Relaxed surfaces of ZnAs2Si5 (P-4m2)

Miller indices refer to the conventional cell with roughly a = 3.9 Å, c = 11.0 Å. A slab's termination, or an adsorbate's site, needn't be the most stable one. Unless it was free, the lattice is the bulk crystal's, which may come from another functional.

A (001) slab (2 As, 5 Si and 1 Zn atoms), relaxed in r2SCAN with the first 4 atoms held:
8
Lattice="3.8744 0 0 0 3.8744 0 0 0 23.5964" pbc="T T F"
Si 1.937 1.937 9.823
Si 1.937 0 11.165
Si 0 0 12.521
Si 0 1.937 13.876
Zn 0 0 6.959
As 0 1.937 8.373
Si 1.937 1.937 15.244
As 1.937 0 16.664
